Relaxed surfaces of Pd5AgSe (P4/mmm)

Miller indices refer to the conventional cell with roughly a = 4.0 Å, c = 7.0 Å. A slab's termination, or an adsorbate's site, needn't be the most stable one. Unless it was free, the lattice is the bulk crystal's, which may come from another functional.

A (112) slab (5 Ag, 25 Pd and 5 Se atoms), relaxed in r2SCAN:
35
Lattice="5.6634 0 0 0 9.0591 0 0 0 23.5279" pbc="T T F"
Se 2.832 1.088 7.263
Pd 1.391 3.155 7.29
Pd 4.273 3.155 7.29
Ag 2.832 5.548 7.313
Pd 0 5.573 7.439
Pd 1.457 8.008 7.569
Pd 4.207 8.008 7.569
Pd 1.418 1.311 9.367
Pd 4.245 1.311 9.367
Se 0 8.318 9.527
Ag 0 3.756 9.605
Pd 2.832 3.775 9.611
Pd 1.411 6.197 9.722
Pd 4.252 6.197 9.722
Pd 1.422 8.598 11.579
Pd 4.241 8.598 11.579
Pd 0 1.978 11.764
Ag 2.832 1.978 11.764
Se 2.832 6.508 11.764
Pd 1.422 4.417 11.949
Pd 4.241 4.417 11.949
Pd 1.411 6.818 13.806
Pd 4.252 6.818 13.806
Ag 0 0.2 13.923
Pd 2.832 0.181 13.917
Se 0 4.697 14.001
Pd 1.418 2.645 14.161
Pd 4.245 2.645 14.161
Pd 1.457 5.007 15.959
Pd 4.207 5.007 15.959
Pd 0 7.442 16.089
Pd 1.391 0.801 16.238
Pd 4.273 0.801 16.238
Ag 2.832 7.467 16.215
Se 2.832 2.869 16.265

A (001) slab (4 Ag, 20 Pd and 4 Se atoms), relaxed in r2SCAN:
28
Lattice="5.6634 0 0 0 5.6634 0 0 0 28.5413" pbc="T T F"
Se 0 0 7.495
Pd 1.458 1.458 8.767
Pd 4.206 1.458 8.767
Pd 1.458 4.206 8.767
Pd 4.206 4.206 8.767
Ag 2.832 0 10.72
Ag 0 2.832 10.72
Pd 0 0 10.766
Pd 2.832 2.832 10.751
Pd 1.412 1.412 12.736
Pd 4.251 1.412 12.736
Pd 1.412 4.251 12.736
Pd 4.251 4.251 12.736
Se 0 0 14.271
Se 2.832 2.832 14.27
Pd 1.42 1.42 15.805
Pd 4.244 1.42 15.805
Pd 1.42 4.244 15.805
Pd 4.244 4.244 15.805
Pd 0 0 17.79
Ag 2.832 0 17.821
Ag 0 2.832 17.821
Pd 2.832 2.832 17.775
Pd 1.374 1.374 19.774
Pd 4.289 1.374 19.774
Pd 1.374 4.289 19.774
Pd 4.289 4.289 19.774
Se 2.832 2.832 21.046

A (111) slab (8 Ag, 40 Pd and 8 Se atoms), relaxed in r2SCAN:
56
Lattice="8.1259 0 0 -3.9471 10.6167 0 0 0 24.9148" pbc="T T F"
Se 3.018 1.125 7.269
Pd 0.807 1.806 8.066
Pd -0.259 4.473 8.098
Pd -1.188 7.02 8.109
Pd -2.145 9.775 8.066
Ag 5.156 4.942 8.508
Ag 3.252 10.247 8.474
Pd 6.206 2.302 8.581
Pd 4.257 7.611 8.618
Pd 4.49 0.145 8.979
Pd 3.462 2.801 9.018
Pd 2.479 5.51 9.111
Pd 1.57 8.061 9.075
Se -0.685 8.701 9.732
Se 1.183 3.553 9.774
Pd -0.218 1.453 10.602
Pd -1.216 4.067 10.634
Pd -2.202 6.734 10.646
Pd -3.157 9.375 10.614
Ag 5.149 1.911 11.128
Pd 2.22 9.894 11.103
Pd 4.19 4.572 11.159
Ag 3.207 7.233 11.193
Pd -0.52 10.361 11.633
Pd 2.448 2.434 11.683
Pd 1.466 5.087 11.74
Pd 0.475 7.707 11.697
Se 1.115 0.418 12.431
Se -0.884 5.71 12.484
Pd 6.892 1.041 13.175
Pd 5.909 3.694 13.232
Pd 3.935 9.038 13.218
Pd 4.931 6.384 13.281
Ag 1.204 9.512 13.721
Pd 4.168 1.556 13.756
Ag 3.209 4.217 13.787
Pd 2.191 6.851 13.812
Pd 1.448 2.062 14.281
Pd 0.449 4.676 14.313
Pd -0.558 7.37 14.301
Pd -1.513 10.011 14.269
Se -0.951 2.575 15.141
Se 5.095 8.044 15.182
Pd 5.879 0.618 15.803
Pd 2.84 8.684 15.84
Pd 4.896 3.327 15.897
Pd 3.868 5.984 15.936
Pd 2.152 3.827 16.334
Pd 0.153 9.134 16.297
Ag 3.202 1.186 16.407
Ag 1.159 6.498 16.441
Pd 0.491 1.655 16.817
Pd -0.575 4.323 16.849
Pd -1.57 6.97 16.849
Pd -2.527 9.725 16.806
Se 5.339 5.003 17.646

A (100) slab (4 Ag, 20 Pd and 4 Se atoms), relaxed in r2SCAN with the first 14 atoms held:
28
Lattice="4.0046 0 0 0 7.0706 0 0 0 28.4161" pbc="T T F"
Pd 0 0 11.205
Pd 2.002 1.998 11.205
Se 0 3.535 11.205
Pd 2.002 5.073 11.205
Ag 2.002 0 13.207
Pd 0 1.998 13.207
Pd 0 5.073 13.207
Pd 0 0 15.209
Pd 2.002 1.998 15.209
Se 0 3.535 15.209
Pd 2.002 5.073 15.209
Ag 2.002 0 17.212
Pd 0 1.998 17.212
Pd 0 5.073 17.212
Se 0 3.535 7.178
Pd 0 0 7.298
Pd 2.002 2.036 7.258
Pd 2.002 5.034 7.258
Ag 2.002 0 9.214
Pd 0 2.013 9.21
Pd 0 5.057 9.21
Pd 0 0 19.178
Pd 2.002 2.006 19.203
Pd 2.002 5.065 19.203
Se 0 3.535 19.271
Pd 0 1.976 21.143
Pd 0 5.095 21.143
Ag 2.002 0 21.203

A (223) slab (9 Ag, 45 Pd and 9 Se atoms), relaxed in r2SCAN with the first 21 atoms held:
63
Lattice="5.6634 0 0 2.8317 16.4967 0 0 0 24.9013" pbc="T T F"
Se 5.663 9.092 10.841
Pd 1.416 7.044 11.263
Pd 4.248 7.044 11.263
Pd 2.832 4.603 11.448
Ag 5.663 4.603 11.448
Pd 1.416 2.161 11.633
Pd 4.248 2.161 11.633
Se 5.663 0.114 12.055
Pd 4.248 14.564 12.477
Pd 7.079 14.564 12.477
Ag 2.832 12.122 12.662
Pd 5.663 12.122 12.662
Pd 4.248 9.681 12.847
Pd 7.079 9.681 12.847
Se 2.832 7.633 13.268
Pd 1.416 5.586 13.69
Pd 4.248 5.586 13.69
Ag 2.832 3.145 13.875
Pd 5.663 3.145 13.875
Pd 1.416 0.703 14.06
Pd 4.248 0.703 14.06
Se 5.663 2.925 7.31
Pd 1.404 0.963 7.734
Pd 4.259 0.962 7.733
Ag 2.832 15.01 7.78
Pd 5.663 15.059 7.917
Pd 4.278 12.632 8.062
Pd 7.049 12.632 8.062
Se 2.831 10.602 8.326
Pd 4.22 8.561 8.913
Pd 7.106 8.561 8.913
Ag 2.831 6.11 8.958
Pd 5.663 6.117 9.068
Pd 1.422 3.679 9.174
Pd 4.241 3.68 9.174
Se 2.832 1.628 9.642
Pd 4.258 16.006 10.086
Pd 7.069 16.006 10.086
Pd 2.832 13.584 10.271
Ag 5.664 13.556 10.271
Pd 4.243 11.109 10.391
Pd 7.085 11.11 10.391
Se 5.662 15.118 14.49
Pd 4.241 13.117 14.935
Pd 7.084 13.117 14.935
Pd 2.831 10.647 15.046
Ag 5.663 10.664 15.049
Pd 4.265 8.196 15.202
Pd 7.061 8.196 15.201
Se 5.663 5.944 15.783
Pd 1.468 4.036 16.134
Pd 4.195 4.036 16.133
Pd 2.831 1.6 16.24
Ag 5.663 1.658 16.366
Pd 4.211 15.679 16.412
Pd 7.114 15.678 16.412
Se 2.831 13.622 17.001
Pd 4.276 11.587 17.258
Pd 7.05 11.587 17.258
Pd 5.663 9.18 17.397
Pd 1.469 6.774 17.504
Pd 4.194 6.774 17.505
Ag 2.832 9.213 17.499

A (213) slab (16 Ag, 80 Pd and 16 Se atoms), relaxed in r2SCAN:
112
Lattice="9.0591 0 0 3.5405 17.5557 0 0 0 25.8076" pbc="T T F"
Pd 12.507 17.348 7.436
Se 6.242 5.581 7.573
Pd 4.373 7.142 7.6
Pd 5.836 16.023 7.566
Ag 3.478 14.66 7.942
Se 7.956 14.761 7.869
Ag 1.731 6.025 7.951
Pd 10.12 16.088 7.974
Pd 4.104 4.506 8.227
Pd 8.377 4.409 8.342
Pd 5.904 13.322 8.269
Pd 8.075 7.026 8.4
Pd 10.084 13.421 8.485
Pd 1.739 3.263 8.705
Pd 3.487 12.037 8.744
Pd 4.153 1.908 8.914
Pd 5.902 10.704 8.927
Se 6.202 0.6 9.23
Pd 8.365 1.801 9.192
Ag 3.48 9.309 9.212
Se 7.996 9.35 9.209
Pd 10.103 10.706 9.211
Ag 1.785 0.542 9.317
Pd 7.726 16.686 9.512
Pd 5.867 8.025 9.636
Pd 10.161 8.04 9.841
Pd 11.925 16.71 9.952
Pd 6.044 5.249 10.11
Pd 3.511 6.59 10.112
Pd 5.278 15.34 10.149
Pd 7.741 13.952 10.254
Pd 10.106 5.268 10.535
Pd 2.846 13.976 10.627
Se 8.031 3.819 10.694
Ag 3.542 3.867 10.813
Se 9.8 12.604 10.771
Ag 5.292 12.609 10.856
Pd 5.97 2.476 10.953
Pd 7.741 11.225 10.963
Pd 1.107 2.518 11.255
Pd 2.859 11.243 11.288
Pd 3.528 1.095 11.518
Pd 7.767 8.502 11.626
Pd 5.263 9.892 11.558
Pd 9.517 17.281 11.615
Pd 2.868 8.527 11.979
Pd 4.666 17.317 12.024
Ag 5.317 7.13 12.205
Se 9.823 7.163 12.181
Ag 7.092 15.921 12.203
Se 11.602 15.922 12.227
Pd 7.763 5.734 12.321
Pd 9.525 14.526 12.375
Pd 2.848 5.821 12.707
Pd 4.63 14.599 12.748
Pd 5.315 4.417 12.88
Pd 7.077 13.181 12.928
Pd 7.762 2.999 13.06
Pd 9.543 11.776 13.1
Pd 2.867 3.071 13.432
Pd 4.629 11.864 13.487
Se 0.79 1.676 13.58
Ag 5.299 1.676 13.605
Se 2.569 10.434 13.626
Ag 7.074 10.467 13.602
Pd 7.726 0.28 13.784
Pd 9.523 9.071 13.828
Pd 2.875 0.317 14.192
Pd 7.128 7.706 14.249
Pd 4.625 9.096 14.182
Pd 8.864 16.502 14.29
Pd 9.533 6.355 14.52
Pd 11.284 15.079 14.553
Pd 4.651 6.373 14.845
Pd 6.421 15.122 14.854
Se 2.591 4.994 15.036
Ag 7.099 4.989 14.951
Ag 8.85 13.73 14.995
Se 4.361 13.778 15.113
Pd 9.545 3.622 15.18
Pd 11.344 12.33 15.273
Pd 4.65 3.646 15.554
Pd 7.114 2.257 15.658
Pd 8.88 11.007 15.695
Pd 6.347 12.349 15.697
Pd 0.467 0.888 15.856
Pd 2.231 9.557 15.967
Pd 6.524 9.573 16.171
Pd 4.665 0.911 16.296
Ag 10.606 17.056 16.49
Pd 2.289 6.892 16.597
Se 4.396 8.248 16.599
Ag 8.912 8.288 16.596
Pd 4.027 15.797 16.615
Se 6.189 16.998 16.578
Pd 6.49 6.894 16.881
Pd 8.239 15.689 16.894
Pd 8.904 5.561 17.064
Pd 10.653 14.334 17.102
Pd 2.308 4.177 17.323
Pd 4.316 10.571 17.408
Pd 6.488 4.276 17.539
Pd 4.015 13.189 17.466
Pd 8.287 13.091 17.581
Pd 2.272 1.51 17.834
Se 4.435 2.836 17.938
Ag 8.914 2.937 17.866
Ag 10.66 11.573 17.857
Pd 6.556 1.574 18.242
Pd 8.018 10.456 18.207
Se 6.15 12.016 18.234
Pd 8.944 0.25 18.372

A (212) slab (14 Ag, 70 Pd and 14 Se atoms), relaxed in r2SCAN:
98
Lattice="10.6837 0 0 1.3248 13.2866 0 0 0 25.5833" pbc="T T F"
Se 5.368 0.021 7.261
Pd 0.223 0.017 7.412
Pd 4.278 13.135 7.575
Ag 1.69 2.254 7.979
Pd 9.605 2.356 7.98
Pd 4.877 9.002 8.034
Ag 7.66 8.839 8.078
Pd 10.473 9.026 8.092
Pd 4.434 2.12 8.172
Se 8.452 4.452 8.562
Pd 6.316 11.29 8.604
Pd 11.131 4.511 8.734
Pd 9.566 6.656 8.719
Se 3.757 11.048 8.692
Pd 3.126 4.473 8.871
Pd 9.074 11.197 8.865
Pd 5.947 4.401 8.986
Pd 1.292 11.119 8.995
Pd 6.439 0.296 9.444
Pd 1.618 6.854 9.445
Ag 4.443 6.769 9.53
Ag 9.211 0.152 9.589
Pd 1.373 0.037 9.826
Pd 7.162 6.665 9.816
Pd 7.919 2.565 10.243
Se 11.425 9.011 10.288
Pd 3.204 9.139 10.285
Se 5.439 2.425 10.378
Pd 10.744 2.401 10.472
Pd 8.895 8.885 10.531
Pd 6.043 9.071 10.464
Pd 2.896 2.31 10.57
Pd 9.35 4.843 10.975
Pd 4.695 11.45 10.993
Ag 1.523 4.695 11.247
Ag 7.53 11.326 11.185
Pd 4.348 4.574 11.306
Pd 10.361 11.177 11.309
Pd 4.873 0.437 11.836
Pd 10.849 7.076 11.891
Se 2.381 0.316 12.006
Pd 7.706 0.306 11.981
Pd 3.008 6.941 12.031
Se 8.343 6.936 12.013
Pd 10.507 0.179 12.167
Pd 5.793 6.825 12.18
Pd 6.374 2.699 12.655
Pd 1.652 9.342 12.659
Ag 9.183 2.564 12.792
Ag 4.503 9.207 12.792
Pd 1.308 2.428 12.928
Pd 7.354 9.072 12.924
Pd 7.858 4.948 13.416
Pd 3.213 11.589 13.403
Se 5.301 4.811 13.577
Pd 10.66 4.821 13.602
Pd 5.998 11.472 13.552
Se 11.347 11.478 13.57
Pd 2.808 4.69 13.748
Pd 8.841 11.338 13.693
Ag 6.159 0.432 14.337
Pd 3.334 0.553 14.277
Pd 9.329 7.237 14.274
Ag 1.476 7.088 14.398
Pd 9.015 0.284 14.608
Pd 4.311 6.964 14.591
Pd 4.786 2.817 15.013
Pd 7.621 2.727 15.112
Pd 2.963 9.343 15.119
Pd 10.795 9.529 15.052
Se 2.243 2.702 15.205
Pd 10.446 2.562 15.341
Pd 5.802 9.275 15.298
Se 8.265 9.403 15.295
Pd 6.309 5.091 15.757
Pd 1.844 11.749 15.767
Ag 9.154 4.975 15.995
Pd 1.243 4.831 16.139
Ag 4.564 11.645 16.054
Pd 7.388 11.56 16.138
Pd 1.735 0.726 16.598
Pd 7.715 7.294 16.588
Pd 4.556 0.654 16.713
Pd 10.616 7.216 16.718
Pd 7.234 0.616 16.849
Se 5.249 7.366 16.891
Pd 10.124 11.758 16.864
Se 9.913 0.676 17.021
Pd 2.69 7.124 16.979
Pd 3.248 3.008 17.412
Pd 4.129 9.412 17.549
Pd 9.217 9.388 17.492
Ag 1.346 9.575 17.505
Pd 8.76 2.771 17.603
Ag 5.992 2.873 17.604
Pd 4.728 5.279 18.009
Pd 7.459 5.11 18.171
Se 2.314 5.107 18.322

A (101) slab (8 Ag, 40 Pd and 8 Se atoms), relaxed in r2SCAN:
56
Lattice="4.0046 0 0 0 16.2519 0 0 0 28.3381" pbc="T T F"
Pd 0 0.085 7.43
Pd 0 5.459 8.086
Pd 0 13.66 8.071
Pd 2.002 1.745 8.293
Pd 2.002 9.94 8.543
Se 0 3.134 8.815
Se 0 11.315 8.81
Ag 2.002 7.177 8.889
Ag 2.002 15.299 8.999
Pd 2.002 4.431 9.68
Pd 2.002 12.596 9.687
Pd 0 8.828 9.947
Pd 0 0.794 10.027
Pd 0 6.169 10.724
Pd 0 14.302 10.757
Pd 0 3.418 11.373
Pd 0 11.527 11.358
Pd 2.002 7.892 11.681
Pd 2.002 16.017 11.753
Ag 2.002 5.16 12.422
Se 0 9.235 12.425
Ag 2.002 13.257 12.43
Se 0 1.127 12.45
Pd 2.002 2.467 13.176
Pd 2.002 10.563 13.173
Pd 0 6.907 13.42
Pd 0 15.002 13.42
Pd 0 4.196 14.167
Pd 0 12.287 14.171
Pd 0 1.482 14.918
Pd 0 9.576 14.918
Pd 2.002 5.921 15.165
Pd 2.002 14.017 15.162
Ag 2.002 3.227 15.908
Se 0 7.249 15.913
Ag 2.002 11.324 15.916
Se 0 15.357 15.888
Pd 2.002 0.466 16.585
Pd 2.002 8.592 16.657
Pd 0 4.956 16.98
Pd 0 13.066 16.965
Pd 0 2.182 17.581
Pd 0 10.314 17.614
Pd 0 15.69 18.311
Pd 0 7.656 18.391
Pd 2.002 3.888 18.651
Pd 2.002 12.053 18.659
Ag 2.002 1.184 19.339
Ag 2.002 9.307 19.449
Se 0 5.169 19.528
Se 0 13.35 19.523
Pd 2.002 6.544 19.795
Pd 2.002 14.738 20.045
Pd 0 2.823 20.267
Pd 0 11.024 20.252
Pd 0 0.147 20.908
